Relaxed structures from a DFT study of a vacancy of S beside a vacancy of S in the same plane in free-standing monolayer GeS (puckered)

They can include metastable forms and reference structures, such as a clean host or a free molecule. Learned potentials proposed many of the starting structures, and made any amorphous part.

A slab (Ge50S48, charge +2), relaxed in r2SCAN+rVV10:
98
Lattice="17.6653 0 0 0 23.0312 0 0 0 19" pbc="T T F"
Ge 0.077 4.591 7.641
S 15.897 3.094 7.735
Ge 14.063 4.695 7.893
Ge 17.532 22.906 7.943
Ge 3.398 4.646 8.049
Ge 10.597 4.575 7.984
Ge 7.105 4.693 8.021
S 5.253 3.101 8.053
Ge 14.155 22.837 8.087
S 8.805 2.966 8.244
S 12.4 2.969 8.202
Ge 7.026 22.883 8.186
Ge 10.591 22.98 8.202
Ge -0.001 9.238 8.267
Ge 3.567 9.238 8.27
Ge 7.09 9.181 8.277
Ge 10.585 9.185 8.294
Ge 14.116 9.19 8.261
S 1.654 2.925 8.479
S 8.836 7.534 8.523
S 1.785 7.617 8.466
S 5.302 7.561 8.476
S 12.356 7.556 8.49
S 15.914 7.562 8.471
Ge 3.551 13.758 8.491
Ge 7.074 13.77 8.492
Ge 10.599 13.779 8.485
Ge 14.12 13.772 8.457
Ge 17.661 13.759 8.465
Ge 0.052 18.314 8.462
Ge 7.052 18.375 8.544
Ge 10.589 18.406 8.519
Ge 14.127 18.384 8.468
S 15.945 21.228 8.489
Ge 3.5 18.329 8.561
S 12.358 21.379 8.643
Ge 3.663 23.008 8.611
S 1.772 12.149 8.731
S 12.361 12.154 8.743
S 15.888 12.152 8.725
S 8.8 21.396 8.697
S 5.314 12.145 8.758
S 8.838 12.16 8.757
S 15.914 16.792 8.81
S 5.195 21.303 8.762
S 1.781 16.703 8.852
S 5.28 16.784 8.881
S 8.824 16.808 8.882
S 12.356 16.814 8.867
S 1.747 22.056 9.293
Ge 16.513 1.696 9.493
Ge 4.83 1.968 10.039
S 17.649 5.188 10.053
S 14.463 0.874 10.251
S 10.611 5.112 10.342
S 14.163 5.126 10.26
S 6.887 0.888 10.368
S 10.646 0.857 10.413
S 7.034 5.135 10.372
S 3.54 5.177 10.368
Ge 12.522 2.455 10.537
Ge 8.812 2.473 10.578
S 3.537 9.748 10.619
S 7.075 9.737 10.621
S 10.603 9.744 10.632
S 14.136 9.736 10.602
S 17.66 9.761 10.605
Ge 0.753 2.961 10.731
Ge 12.38 6.713 10.737
Ge 1.772 6.784 10.693
Ge 5.31 6.797 10.745
Ge 15.844 6.761 10.709
Ge 8.838 6.718 10.782
S 3.537 14.385 10.827
S 7.07 14.424 10.82
S 10.605 14.436 10.811
S 14.135 14.442 10.778
S 17.651 14.395 10.795
S 0.008 19.122 10.761
S 7.062 19.148 10.848
S 10.605 19.225 10.806
S 14.168 19.212 10.754
S 3.498 19.094 10.889
Ge 15.937 20.823 10.867
Ge 5.316 11.336 11.027
Ge 8.836 11.34 11.025
Ge 12.37 11.34 11.011
Ge 1.768 11.353 11.004
Ge 15.886 11.354 10.996
Ge 12.394 20.834 11
Ge 15.903 16.026 11.119
Ge 5.286 20.692 11.137
Ge 8.823 20.817 11.055
Ge 1.759 15.968 11.158
Ge 5.294 15.991 11.183
Ge 8.838 16.028 11.175
Ge 12.37 16.04 11.155
Ge 1.733 20.574 11.359

A slab (Ge50S48, charge +2, net moment 2 μB), relaxed in r2SCAN+rVV10:
98
Lattice="17.6653 0 0 0 23.0312 0 0 0 19" pbc="T T F"
Ge 0.092 4.663 7.636
S 15.89 3.154 7.659
Ge 10.544 4.593 7.947
Ge 14.017 4.746 7.862
Ge 3.464 4.637 8.044
Ge 7.067 4.665 8.009
Ge 14.191 22.835 7.962
Ge 7.044 22.877 8.025
S 12.375 2.995 8.124
S 5.253 3.052 8.118
Ge 17.607 22.896 8.122
Ge 10.611 22.976 8.059
S 8.786 2.967 8.214
Ge 0.001 9.238 8.233
Ge 3.576 9.236 8.234
Ge 7.081 9.179 8.239
Ge 10.578 9.188 8.247
Ge 14.114 9.183 8.224
Ge 3.614 0.066 8.337
Ge 14.153 18.341 8.342
S 1.654 2.955 8.414
S 1.786 7.618 8.436
S 15.917 7.55 8.444
Ge 0.001 13.744 8.389
Ge 3.553 13.745 8.396
Ge 7.075 13.758 8.384
Ge 10.6 13.762 8.382
Ge 14.126 13.753 8.371
Ge 0.062 18.304 8.391
Ge 3.485 18.326 8.387
Ge 7.051 18.393 8.367
Ge 10.612 18.392 8.355
S 8.833 7.54 8.485
S 5.299 7.557 8.463
S 12.352 7.554 8.458
S 16 21.25 8.456
S 5.176 21.337 8.507
S 8.843 21.364 8.489
S 12.407 21.385 8.506
S 1.776 12.135 8.669
S 5.317 12.136 8.685
S 8.838 12.149 8.679
S 12.364 12.14 8.667
S 15.892 12.136 8.663
S 1.776 16.685 8.743
S 5.284 16.793 8.728
S 8.83 16.821 8.73
S 12.375 16.785 8.72
S 15.932 16.763 8.712
Ge 16.429 1.815 9.441
S 1.708 22.147 9.447
S 14.45 0.895 10.149
Ge 4.835 1.791 10.067
S 17.653 5.194 10.051
S 14.153 5.118 10.229
S 6.948 0.742 10.254
S 10.648 0.812 10.292
S 10.601 5.114 10.307
Ge 12.451 2.454 10.444
S 3.526 5.187 10.364
S 7.041 5.151 10.358
Ge 8.77 2.385 10.538
Ge 0.805 2.963 10.641
S 14.133 9.741 10.558
S 3.54 9.761 10.578
S 7.077 9.752 10.578
S 10.601 9.756 10.582
S 17.661 9.769 10.566
S 10.621 19.219 10.637
S 14.166 19.163 10.631
Ge 8.832 6.732 10.749
Ge 12.36 6.713 10.706
Ge 1.788 6.812 10.67
Ge 5.317 6.799 10.738
Ge 15.824 6.769 10.681
S 3.553 14.401 10.719
S 14.132 14.436 10.685
S 17.66 14.393 10.714
S 7.075 14.458 10.695
S 10.602 14.457 10.694
S 0.011 19.079 10.707
S 3.514 19.113 10.691
S 7.048 19.213 10.651
Ge 15.938 20.733 10.849
Ge 1.771 11.369 10.949
Ge 12.368 11.356 10.945
Ge 15.885 11.365 10.941
Ge 5.259 20.785 10.871
Ge 8.837 20.836 10.851
Ge 12.406 20.807 10.866
Ge 5.32 11.359 10.966
Ge 8.837 11.363 10.958
Ge 5.3 16.036 11.038
Ge 15.906 16.013 11.028
Ge 8.839 16.066 11.03
Ge 12.373 16.052 11.023
Ge 1.773 15.977 11.055
Ge 1.755 20.521 11.364

A slab (Ge50S48, charge +2), relaxed in r2SCAN+rVV10:
98
Lattice="17.6653 0 0 0 23.0312 0 0 0 19" pbc="T T F"
Ge 3.646 22.988 7.835
Ge 17.494 0.168 8.036
Ge 0.077 4.526 8.063
Ge 14.091 4.696 8.113
Ge 14.127 22.925 8.104
S 15.888 3.035 8.159
Ge 10.632 4.628 8.214
Ge 0.017 9.188 8.233
Ge 14.111 9.193 8.226
Ge 10.659 -0.002 8.266
Ge 3.408 4.386 8.349
Ge 7.021 4.449 8.288
Ge 7.02 9.018 8.338
Ge 3.563 9.098 8.315
Ge 10.512 9.051 8.317
Ge 0.011 13.736 8.301
Ge 3.557 13.727 8.34
Ge 14.097 13.749 8.307
Ge 0.055 18.358 8.279
Ge 14.153 18.431 8.331
Ge 7.163 0.191 8.406
S 12.406 3.01 8.447
Ge 7.061 13.737 8.367
Ge 10.563 13.756 8.35
Ge 3.522 18.385 8.361
Ge 7.036 18.463 8.406
Ge 10.578 18.465 8.387
S 8.881 2.967 8.53
S 1.761 7.538 8.547
S 12.352 7.53 8.542
S 15.893 7.579 8.474
S 15.971 21.415 8.48
S 1.65 2.733 8.579
S 5.178 2.757 8.62
S 8.758 7.35 8.641
S 1.782 12.127 8.621
S 12.324 12.136 8.638
S 15.882 12.151 8.6
S 15.931 16.817 8.634
S 12.384 21.369 8.58
S 5.27 7.399 8.659
S 5.31 12.118 8.668
S 8.819 12.131 8.68
S 1.801 16.764 8.651
S 5.288 16.841 8.712
S 8.794 16.879 8.729
S 12.36 16.869 8.686
S 8.819 21.527 8.71
S 5.271 21.698 8.778
S 1.809 22.069 8.975
Ge 1.091 1.22 10.347
Ge 16.236 2.087 10.267
S 14.334 0.714 10.377
S 14.179 5.22 10.448
S 17.623 5.195 10.382
S 10.778 0.75 10.55
S 3.424 5.123 10.611
S 10.653 5.212 10.564
S 7.051 9.744 10.627
S 10.566 9.729 10.618
S 3.524 9.775 10.621
S 14.123 9.802 10.553
S 17.649 9.817 10.557
S 0.001 14.433 10.615
S 14.128 14.477 10.61
S 0.052 19.176 10.582
S 14.21 19.19 10.637
S 7.172 0.928 10.72
S 6.96 4.948 10.658
S 3.536 14.43 10.658
S 7.057 14.471 10.674
S 10.591 14.499 10.651
S 3.504 19.187 10.685
S 7.017 19.25 10.717
S 10.603 19.201 10.696
Ge 12.567 2.373 10.763
Ge 1.673 6.799 10.829
Ge 12.44 6.847 10.848
Ge 15.928 6.845 10.764
Ge 15.958 20.818 10.825
Ge 9.085 2.414 10.884
Ge 5.556 2.674 10.944
Ge 5.209 6.691 10.946
Ge 8.829 6.706 10.921
Ge 1.76 11.402 10.921
Ge 12.337 11.372 10.922
Ge 15.885 11.423 10.898
Ge 15.912 16.052 10.939
Ge 12.416 20.784 10.928
Ge 5.296 11.37 10.961
Ge 8.811 11.356 10.964
Ge 1.766 16.017 10.965
Ge 5.283 16.039 11.015
Ge 8.818 16.081 11.018
Ge 12.371 16.09 10.976
Ge 8.853 20.822 11.025
Ge 5.244 20.778 11.081
Ge 1.748 20.67 11.165

A slab (Ge50S48), relaxed in r2SCAN+rVV10:
98
Lattice="17.6653 0 0 0 23.0312 0 0 0 19" pbc="T T F"
S 15.903 3.089 7.897
Ge 0.11 4.557 7.851
Ge 17.623 22.882 7.904
Ge 7.098 22.828 8.033
Ge 14.182 22.83 8.034
Ge 14.062 4.673 8.06
Ge 10.624 22.91 8.11
Ge 6.974 4.573 8.231
Ge 10.518 4.568 8.162
Ge 3.69 0.147 8.306
S 12.361 2.986 8.298
Ge 3.452 4.508 8.303
S 5.256 21.299 8.335
S 5.217 2.947 8.401
S 8.762 2.948 8.402
Ge 7.053 9.174 8.448
Ge 10.566 9.185 8.448
Ge 14.108 9.18 8.433
Ge 0.062 18.345 8.391
Ge 14.15 18.34 8.382
Ge 3.484 18.387 8.384
Ge 7.07 18.41 8.409
Ge 10.627 18.357 8.402
S 15.947 21.214 8.356
Ge 0.001 9.217 8.451
Ge 3.554 9.215 8.455
Ge 0.003 13.77 8.518
Ge 3.545 13.777 8.523
Ge 7.063 13.785 8.517
Ge 10.595 13.785 8.525
Ge 14.131 13.77 8.508
S 8.893 21.272 8.472
S 12.402 21.323 8.515
S 1.626 2.88 8.718
S 1.773 7.606 8.679
S 5.281 7.561 8.691
S 8.814 7.554 8.688
S 12.34 7.563 8.667
S 15.902 7.561 8.667
S 15.936 16.768 8.741
S 1.773 12.162 8.823
S 5.307 12.165 8.835
S 8.828 12.176 8.827
S 12.36 12.162 8.817
S 15.896 12.155 8.814
S 1.781 16.714 8.77
S 12.388 16.745 8.772
S 5.282 16.823 8.753
S 8.837 16.789 8.769
S 1.772 21.858 9.04
Ge 16.55 1.583 9.572
S 14.424 0.775 10.24
S 6.973 0.556 10.285
S 17.623 5.163 10.251
S 10.648 0.692 10.36
Ge 4.769 1.569 10.361
S 14.13 5.093 10.429
S 10.577 5.105 10.513
Ge 12.477 2.3 10.586
S 7.027 5.139 10.575
S 3.513 5.159 10.612
S 3.513 19.21 10.633
S 14.188 19.17 10.645
Ge 8.712 2.188 10.682
S 0.021 19.137 10.658
S 7.047 19.221 10.66
S 10.638 19.161 10.664
Ge 15.963 20.803 10.718
Ge 5.253 20.908 10.672
S 3.531 9.816 10.781
S 7.064 9.805 10.771
S 10.59 9.807 10.768
S 14.125 9.793 10.751
S 17.657 9.817 10.766
S 0.003 14.474 10.812
S 3.549 14.491 10.814
S 7.061 14.53 10.799
S 10.6 14.501 10.817
S 14.148 14.487 10.797
Ge 8.85 20.803 10.831
Ge 0.672 2.896 10.938
Ge 1.76 6.742 10.903
Ge 8.809 6.709 10.941
Ge 12.347 6.679 10.899
Ge 15.817 6.712 10.887
Ge 12.409 20.777 10.861
Ge 5.294 6.758 10.96
Ge 1.764 11.428 11.104
Ge 5.309 11.421 11.117
Ge 8.825 11.417 11.106
Ge 12.36 11.409 11.094
Ge 15.882 11.419 11.092
Ge 1.773 16.098 11.079
Ge 8.837 16.14 11.073
Ge 12.381 16.107 11.079
Ge 15.914 16.109 11.06
Ge 5.292 16.15 11.063
Ge 1.746 20.747 11.149

A slab (Ge50S48), relaxed in r2SCAN+rVV10:
98
Lattice="17.6653 0 0 0 23.0312 0 0 0 19" pbc="T T F"
Ge 7.148 22.858 7.918
Ge 17.508 0.195 8.026
Ge 0.104 4.45 8.047
Ge 14.085 4.626 8.038
Ge 10.619 22.923 8.01
Ge 14.12 22.908 7.98
Ge 3.844 0.278 8.143
S 15.88 2.984 8.121
Ge 7.03 4.607 8.098
Ge 10.56 4.564 8.071
S 5.28 2.961 8.247
Ge 3.419 4.413 8.195
Ge 7.039 9.138 8.231
Ge 0.013 9.158 8.224
Ge 3.529 9.151 8.235
Ge 10.582 9.165 8.233
Ge 14.128 9.161 8.213
Ge 0.057 18.399 8.218
Ge 3.477 18.409 8.171
Ge 7.063 18.444 8.218
Ge 10.626 18.398 8.219
Ge 14.172 18.417 8.235
S 5.282 21.344 8.21
S 8.79 2.959 8.306
S 12.36 2.96 8.287
Ge 0.005 13.77 8.277
Ge 3.538 13.776 8.273
Ge 7.059 13.797 8.271
Ge 10.6 13.807 8.287
Ge 14.143 13.786 8.275
S 8.897 21.268 8.339
S 12.387 21.317 8.378
S 15.966 21.405 8.367
S 1.691 2.703 8.539
S 1.769 7.547 8.509
S 5.275 7.52 8.508
S 8.82 7.547 8.508
S 15.901 7.545 8.467
S 12.354 7.552 8.491
S 5.266 16.856 8.538
S 1.772 12.168 8.575
S 5.305 12.178 8.582
S 8.83 12.2 8.585
S 12.365 12.193 8.581
S 15.901 12.168 8.576
S 1.768 16.763 8.552
S 8.829 16.823 8.554
S 12.415 16.808 8.568
S 15.949 16.827 8.561
S 1.781 22.194 9.072
S 7.011 0.555 10.176
S 14.216 0.643 10.24
Ge 4.85 1.648 10.243
S 10.598 0.661 10.281
Ge 1.126 1.194 10.344
Ge 16.146 2.06 10.278
S 14.141 5.149 10.372
S 17.65 5.14 10.359
S 7.041 5.156 10.433
S 10.586 5.163 10.402
S 3.502 19.252 10.43
S 3.513 5.116 10.478
S 3.534 9.829 10.546
S 7.06 9.825 10.539
S 10.594 9.837 10.541
S 14.129 9.821 10.526
S 17.662 9.823 10.536
S 10.628 19.138 10.501
S 0.041 19.198 10.498
S 7.029 19.213 10.491
S 14.199 19.198 10.519
Ge 5.282 20.924 10.538
Ge 8.718 2.204 10.584
Ge 12.394 2.259 10.578
S 0.011 14.48 10.58
S 3.542 14.496 10.571
S 7.052 14.543 10.559
S 10.604 14.531 10.58
S 14.158 14.506 10.571
Ge 15.914 6.748 10.733
Ge 8.848 20.779 10.695
Ge 12.382 20.777 10.726
Ge 15.948 20.841 10.692
Ge 1.75 6.724 10.776
Ge 5.264 6.738 10.791
Ge 12.368 6.748 10.758
Ge 8.808 6.756 10.782
Ge 5.281 16.143 10.846
Ge 1.765 11.426 10.865
Ge 5.299 11.433 10.87
Ge 8.821 11.435 10.867
Ge 12.37 11.433 10.863
Ge 15.897 11.424 10.862
Ge 1.774 16.091 10.86
Ge 8.829 16.15 10.854
Ge 12.391 16.124 10.868
Ge 15.927 16.104 10.869
Ge 1.77 20.704 11.082

A slab (Ge50S48), relaxed in r2SCAN+rVV10:
98
Lattice="17.6653 0 0 0 23.0312 0 0 0 19" pbc="T T F"
Ge 3.556 22.535 7.538
Ge 0.63 0.048 8.199
S 1.938 3.019 8.24
Ge 3.592 4.724 8.202
S 1.776 20.995 8.205
Ge 6.993 22.938 8.326
Ge 7.088 4.622 8.405
Ge 3.579 18.289 8.43
S 5.268 3.05 8.504
Ge 0.008 4.406 8.45
Ge 10.588 4.543 8.496
Ge 17.604 18.346 8.504
Ge 7.091 18.361 8.546
Ge 10.543 23.01 8.521
Ge 14.231 4.38 8.577
Ge 17.638 9.139 8.633
Ge 3.512 9.192 8.595
Ge 7.095 9.222 8.617
Ge 3.534 13.767 8.63
Ge 14.201 18.43 8.649
S 5.274 21.298 8.65
Ge 14.038 0.174 8.716
S 8.793 2.952 8.713
Ge 10.659 9.135 8.66
Ge 14.168 9.096 8.675
Ge 7.111 13.777 8.68
Ge 10.646 13.771 8.713
Ge 14.138 13.765 8.733
Ge 17.648 13.759 8.672
Ge 10.629 18.443 8.653
S 15.996 2.689 8.771
S 12.346 2.891 8.83
S 5.317 7.62 8.84
S 1.728 16.772 8.826
S 8.805 21.377 8.791
S 12.405 7.478 8.927
S 15.921 7.481 8.936
S 1.753 7.556 8.856
S 8.845 7.573 8.878
S 5.349 16.709 8.865
S 12.38 21.437 8.882
S 12.388 12.15 9.04
S 1.761 12.167 8.963
S 5.32 12.18 8.96
S 8.881 12.167 9.01
S 15.892 12.153 9.014
S 8.882 16.804 8.959
S 15.88 16.761 9.003
S 12.426 16.874 9.014
Ge 2.6 1.058 9.488
S 16.278 22.279 9.494
S 6.773 0.689 10.562
S 3.538 5.158 10.602
Ge 1.888 20.853 10.579
Ge 4.783 2.216 10.693
S 7.032 5.192 10.739
S 3.521 19.088 10.687
S 10.446 0.694 10.81
Ge 16.294 1.378 10.778
S 0.07 5.015 10.774
S 10.569 5.175 10.813
S 0.084 19.241 10.762
S 7.023 19.154 10.823
S 14.185 5.051 10.867
S 0.015 9.811 10.947
S 3.538 9.833 10.914
S 7.078 9.841 10.941
S 3.528 14.517 10.912
S 10.601 19.195 10.926
S 14.244 19.308 10.906
S 13.956 0.729 11.017
Ge 8.566 2.25 11.005
S 10.623 9.78 10.974
S 14.156 9.778 10.984
S 0.018 14.491 10.966
S 7.091 14.494 10.971
S 10.636 14.532 11
S 14.143 14.488 11.033
Ge 5.224 20.755 10.99
Ge 1.776 6.684 11.105
Ge 5.247 6.767 11.091
Ge 8.793 6.786 11.144
Ge 8.773 20.786 11.116
Ge 12.178 2.367 11.172
Ge 15.992 6.623 11.188
Ge 12.411 6.695 11.19
Ge 5.298 11.444 11.248
Ge 1.768 16.138 11.164
Ge 5.312 16.12 11.185
Ge 12.362 20.841 11.192
Ge 1.771 11.43 11.254
Ge 8.867 11.414 11.29
Ge 12.391 11.381 11.319
Ge 15.914 11.397 11.298
Ge 8.846 16.129 11.262
Ge 12.403 16.13 11.312
Ge 15.92 16.086 11.302
Ge 16.058 20.74 11.462

A slab (Ge50S48, charge +1, net moment 1 μB), relaxed in r2SCAN+rVV10:
98
Lattice="17.6653 0 0 0 23.0312 0 0 0 19" pbc="T T F"
S 15.904 3.112 7.808
Ge 0.089 4.601 7.751
Ge 17.584 22.889 7.877
Ge 14.066 4.699 7.982
Ge 14.175 22.841 8.021
Ge 7.049 4.649 8.144
Ge 10.567 4.589 8.082
Ge 7.06 22.857 8.077
Ge 10.611 22.953 8.116
S 5.243 3.037 8.237
S 12.385 2.99 8.244
Ge 3.423 4.591 8.186
Ge 3.637 0.012 8.344
S 8.792 2.972 8.322
Ge 0.003 9.232 8.378
Ge 3.56 9.231 8.383
Ge 7.073 9.183 8.379
Ge 10.579 9.192 8.383
Ge 14.117 9.191 8.363
Ge 0.066 18.333 8.392
Ge 3.492 18.351 8.438
Ge 7.062 18.385 8.434
Ge 10.61 18.382 8.421
Ge 14.142 18.363 8.386
S 15.946 21.222 8.375
Ge 0.002 13.762 8.482
Ge 3.55 13.763 8.498
Ge 7.071 13.771 8.494
Ge 10.599 13.778 8.495
Ge 14.128 13.77 8.472
S 5.228 21.294 8.508
S 8.848 21.335 8.531
S 12.381 21.355 8.526
S 1.638 2.918 8.58
S 1.78 7.615 8.599
S 5.293 7.566 8.604
S 8.828 7.55 8.621
S 12.352 7.568 8.593
S 15.912 7.566 8.588
S 15.929 16.786 8.745
S 1.774 12.154 8.781
S 5.314 12.152 8.8
S 8.837 12.165 8.793
S 12.364 12.159 8.78
S 15.893 12.155 8.772
S 1.783 16.703 8.784
S 5.285 16.798 8.787
S 8.832 16.801 8.799
S 12.374 16.783 8.789
S 1.75 21.935 9.158
Ge 16.543 1.629 9.499
Ge 4.805 1.717 10.148
S 14.448 0.814 10.213
S 17.634 5.17 10.164
S 6.95 0.698 10.311
S 10.653 0.76 10.356
S 10.6 5.115 10.437
S 14.147 5.11 10.353
Ge 12.512 2.364 10.55
S 7.038 5.142 10.49
S 3.524 5.165 10.499
Ge 8.782 2.325 10.625
S 3.536 9.792 10.718
S 7.073 9.778 10.711
S 10.6 9.783 10.712
S 14.132 9.775 10.69
S 17.659 9.799 10.702
S 0.019 19.136 10.671
S 3.512 19.141 10.725
S 7.055 19.199 10.709
S 10.623 19.206 10.692
S 14.181 19.204 10.656
Ge 15.958 20.823 10.747
Ge 0.715 2.915 10.82
Ge 12.369 6.7 10.831
Ge 15.832 6.732 10.815
Ge 1.762 6.756 10.821
S 3.547 14.447 10.807
S 17.659 14.447 10.789
S 7.07 14.485 10.794
S 10.606 14.481 10.798
S 14.143 14.48 10.771
Ge 8.832 6.72 10.875
Ge 5.301 6.777 10.868
Ge 5.267 20.789 10.872
Ge 8.843 20.824 10.891
Ge 12.406 20.82 10.879
Ge 1.768 11.403 11.062
Ge 5.316 11.39 11.08
Ge 8.834 11.388 11.071
Ge 12.368 11.387 11.057
Ge 15.885 11.4 11.051
Ge 1.769 16.046 11.095
Ge 5.297 16.081 11.098
Ge 8.84 16.095 11.101
Ge 12.378 16.091 11.091
Ge 15.911 16.086 11.063
Ge 1.75 20.655 11.249

A slab (Ge50S48, charge +1, net moment 1 μB), relaxed in r2SCAN+rVV10:
98
Lattice="17.6653 0 0 0 23.0312 0 0 0 19" pbc="T T F"
Ge 7.109 22.893 7.899
Ge 14.111 22.941 7.937
Ge 17.5 0.253 7.993
Ge 0.09 4.467 7.972
Ge 10.601 4.6 8.004
Ge 14.091 4.639 7.98
Ge 7.095 4.701 8.033
Ge 10.603 22.969 7.973
Ge 3.775 0.124 8.081
S 15.884 2.976 8.058
S 5.296 3.069 8.078
Ge 3.384 4.499 8.124
S 8.81 2.998 8.215
S 12.371 2.967 8.233
Ge 3.528 9.148 8.204
Ge 7.048 9.132 8.199
Ge 0.013 9.153 8.192
Ge 10.593 9.156 8.204
Ge 14.135 9.156 8.178
Ge -0.001 13.742 8.237
Ge 3.537 13.74 8.241
Ge 7.063 13.758 8.238
Ge 10.599 13.774 8.245
Ge 14.136 13.762 8.232
Ge 0.051 18.371 8.164
Ge 3.48 18.355 8.165
Ge 7.05 18.397 8.178
Ge 10.606 18.409 8.186
Ge 14.165 18.43 8.191
S 5.25 21.328 8.276
S 8.849 21.33 8.333
S 12.367 21.355 8.34
S 15.979 21.451 8.334
S 1.704 2.717 8.445
S 15.906 7.533 8.428
S 1.773 7.537 8.48
S 5.276 7.505 8.466
S 8.828 7.533 8.481
S 12.365 7.539 8.457
S 1.767 12.141 8.549
S 15.894 12.147 8.547
S 1.762 16.736 8.52
S 5.265 16.812 8.521
S 8.822 16.817 8.534
S 12.398 16.836 8.54
S 15.934 16.828 8.527
S 5.306 12.146 8.558
S 8.834 12.164 8.559
S 12.365 12.167 8.554
S 1.807 22.219 9.081
Ge 4.863 1.739 9.97
S 6.978 0.683 10.153
S 10.583 0.711 10.243
S 14.213 0.67 10.208
Ge 16.127 2.097 10.23
Ge 1.111 1.289 10.299
S 14.155 5.131 10.321
S 17.66 5.119 10.293
S 10.6 5.154 10.35
S 3.525 5.092 10.42
S 7.048 5.143 10.38
Ge 8.772 2.324 10.506
Ge 12.401 2.304 10.537
S 3.534 9.803 10.519
S 7.062 9.793 10.512
S 10.601 9.806 10.518
S 14.133 9.798 10.497
S 17.66 9.801 10.509
S 3.534 14.461 10.547
S 7.058 14.503 10.533
S 10.605 14.516 10.54
S 14.146 14.504 10.529
S 17.662 14.46 10.543
S 0.035 19.199 10.451
S 3.498 19.177 10.46
S 7.026 19.191 10.467
S 10.605 19.18 10.472
S 14.192 19.236 10.476
Ge 5.272 20.806 10.64
Ge 1.746 6.707 10.74
Ge 5.269 6.737 10.744
Ge 12.387 6.74 10.723
Ge 15.924 6.735 10.692
Ge 8.83 20.795 10.69
Ge 12.374 20.814 10.693
Ge 15.947 20.864 10.662
Ge 8.827 6.75 10.755
Ge 1.762 11.403 10.844
Ge 8.826 11.405 10.847
Ge 12.374 11.41 10.843
Ge 15.895 11.405 10.84
Ge 1.764 16.053 10.839
Ge 5.284 16.086 10.838
Ge 8.828 16.114 10.84
Ge 12.382 16.116 10.842
Ge 15.918 16.091 10.84
Ge 5.302 11.405 10.852
Ge 1.77 20.629 11.101

A slab (Ge50S48, charge +2), relaxed in HSE06:
98
Lattice="17.7165 0 0 0 23.2662 0 0 0 19" pbc="T T F"
Ge 0.136 4.603 7.533
S 15.984 3.132 7.618
Ge 14.134 4.74 7.742
Ge 10.603 4.583 7.87
Ge 14.343 23.081 7.933
Ge 10.737 0.016 7.988
Ge 7.08 0.083 8.011
Ge 7 4.505 7.984
Ge 10.576 9.215 8.049
Ge 14.131 9.265 8.024
Ge 17.713 9.31 8.042
Ge 0.144 23.122 8.015
S 12.46 3.022 8.071
Ge 3.461 4.513 8.069
Ge 7.085 9.204 8.063
Ge 3.579 9.277 8.065
Ge 3.471 18.449 8.126
S 8.836 2.929 8.211
Ge 3.551 13.869 8.203
Ge 7.078 13.886 8.207
Ge 10.592 13.924 8.201
Ge 14.134 13.93 8.186
Ge 17.7 13.901 8.199
Ge 14.166 18.64 8.243
S 5.018 21.854 8.21
S 5.206 2.85 8.326
S 5.304 7.599 8.332
S 8.834 7.555 8.33
S 12.374 7.615 8.278
S 1.777 7.679 8.286
S 15.939 7.656 8.274
Ge 0.044 18.557 8.268
Ge 7.006 18.665 8.259
Ge 10.594 18.718 8.281
S 16.116 21.5 8.427
S 12.476 21.64 8.421
S 8.854 21.74 8.37
S 1.635 2.947 8.503
S 1.761 12.281 8.479
S 5.321 12.264 8.496
S 8.848 12.292 8.5
S 12.364 12.319 8.489
S 15.907 12.31 8.476
S 1.758 16.875 8.572
S 5.307 17.002 8.582
S 15.951 17.025 8.567
S 12.35 17.093 8.607
S 8.78 17.159 8.682
Ge 16.618 1.738 9.369
S 17.668 5.293 9.911
Ge 3.959 23.155 9.9
S 1.73 22.605 9.987
S 14.562 0.886 10.098
S 14.191 5.226 10.098
S 10.794 0.821 10.248
S 10.64 5.18 10.2
S 7.102 0.729 10.332
S 7.046 5.184 10.281
S 3.511 5.287 10.317
S 14.147 9.879 10.348
Ge 12.649 2.468 10.393
S 3.533 9.876 10.394
S 7.087 9.857 10.385
S 10.613 9.858 10.37
S 17.691 9.905 10.365
S 3.499 19.32 10.44
Ge 5.082 20.952 10.381
Ge 8.963 2.389 10.54
Ge 12.4 6.809 10.539
Ge 1.74 6.904 10.535
Ge 15.868 6.877 10.522
S 3.549 14.545 10.527
S 7.071 14.605 10.523
S 17.69 14.579 10.521
S 10.592 14.668 10.509
S 14.138 14.655 10.49
S 14.189 19.412 10.538
S 10.585 19.555 10.549
Ge 5.217 2.16 10.584
Ge 8.854 6.783 10.6
Ge 5.327 6.875 10.617
S 17.709 19.279 10.6
S 6.946 19.695 10.569
Ge 0.662 3.083 10.727
Ge 12.369 11.469 10.748
Ge 15.905 11.496 10.74
Ge 8.893 21.283 10.718
Ge 1.76 11.489 10.753
Ge 5.324 11.46 10.772
Ge 8.851 11.457 10.766
Ge 15.984 20.981 10.777
Ge 12.454 21.086 10.772
Ge 1.77 16.126 10.875
Ge 5.29 16.159 10.884
Ge 8.814 16.213 10.933
Ge 15.931 16.215 10.859
Ge 12.373 16.261 10.873
Ge 1.737 20.606 11.467
